Relaxed surfaces of MoPO5 (P4/n)

Miller indices refer to the conventional cell with roughly a = 6.2 Å, c = 4.3 Å. A slab's termination, or an adsorbate's site, needn't be the most stable one. Unless it was free, the lattice is the bulk crystal's, which may come from another functional.

A (001) slab (6 Mo, 30 O and 6 P atoms), relaxed in r2SCAN:
42
Lattice="6.1997 0 0 0 6.1997 0 0 0 29.0949" pbc="T T F"
O 1.55 1.55 7.207
Mo 1.55 1.55 8.851
O 5.841 1.192 9.296
O 3.459 1.908 9.296
O 1.192 3.459 9.296
O 1.908 5.841 9.296
P 4.65 1.55 10.178
P 1.55 4.65 10.178
O 4.309 0.336 11.066
O 4.991 2.764 11.066
O 2.764 4.309 11.066
O 0.336 4.991 11.066
O 1.55 1.55 11.564
Mo 4.65 4.65 11.576
Mo 1.55 1.55 13.233
O 4.65 4.65 13.248
O 5.845 1.2 13.656
O 3.454 1.9 13.656
O 1.2 3.454 13.656
O 1.9 5.845 13.656
P 4.65 1.55 14.547
P 1.55 4.65 14.547
O 4.3 0.355 15.438
O 4.999 2.745 15.438
O 2.745 4.3 15.438
O 0.355 4.999 15.438
O 1.55 1.55 15.847
Mo 4.65 4.65 15.861
Mo 1.55 1.55 17.519
O 4.65 4.65 17.531
O 5.864 1.209 18.029
O 3.436 1.891 18.029
O 1.209 3.436 18.029
O 1.891 5.864 18.029
P 4.65 1.55 18.917
P 1.55 4.65 18.917
O 4.292 0.359 19.799
O 5.008 2.741 19.799
O 2.741 4.292 19.799
O 0.359 5.008 19.799
Mo 4.65 4.65 20.244
O 4.65 4.65 21.888
